Relaxed surfaces of BaSO4 (P42/mcm)

Miller indices refer to the conventional cell with roughly a = 4.5 Å, c = 10.0 Å. A slab's termination, or an adsorbate's site, needn't be the most stable one. Unless it was free, the lattice is the bulk crystal's, which may come from another functional.

A (102) slab (8 Ba, 32 O and 8 S atoms), relaxed in r2SCAN with the first 20 atoms held:
48
Lattice="4.5975 0 0 0 13.3229 0 0 0 28.1941" pbc="T T F"
S 2.299 0.473 12.434
O 1.448 1.68 12.409
Ba 0 3.804 12.434
S 2.299 7.134 12.434
O 3.15 8.341 12.409
Ba 0 10.465 12.434
O 3.15 5.928 12.458
O 1.448 12.589 12.458
O 3.15 0.505 13.64
O 1.448 7.167 13.64
O 1.448 3.929 14.554
O 3.15 10.59 14.554
O 3.15 5.168 15.736
O 1.448 11.829 15.736
Ba 0 0.63 15.761
O 3.15 2.754 15.785
S 2.299 3.961 15.761
Ba 0 7.292 15.761
O 1.448 9.416 15.785
S 2.299 10.623 15.761
O 2.076 5.073 8.667
O 2.522 11.735 8.667
O 1.687 2.642 8.82
O 2.911 9.304 8.82
S 1.567 3.946 9.492
S 3.031 10.607 9.492
Ba 0.736 0.117 9.582
Ba 3.862 6.778 9.582
O 0.125 4.234 9.773
O 4.473 10.895 9.773
O 2.24 3.918 10.814
O 2.357 10.58 10.814
O 3.121 0.443 11.188
O 1.477 7.104 11.188
O 1.477 3.991 17.006
O 3.121 10.652 17.006
O 2.357 0.516 17.38
O 2.24 7.177 17.38
O 4.473 0.2 18.421
O 0.125 6.861 18.421
Ba 3.862 4.317 18.612
Ba 0.736 10.979 18.612
S 3.031 0.488 18.702
S 1.567 7.15 18.702
O 2.911 1.792 19.374
O 1.687 8.453 19.374
O 2.076 6.022 19.527
O 2.522 12.684 19.527
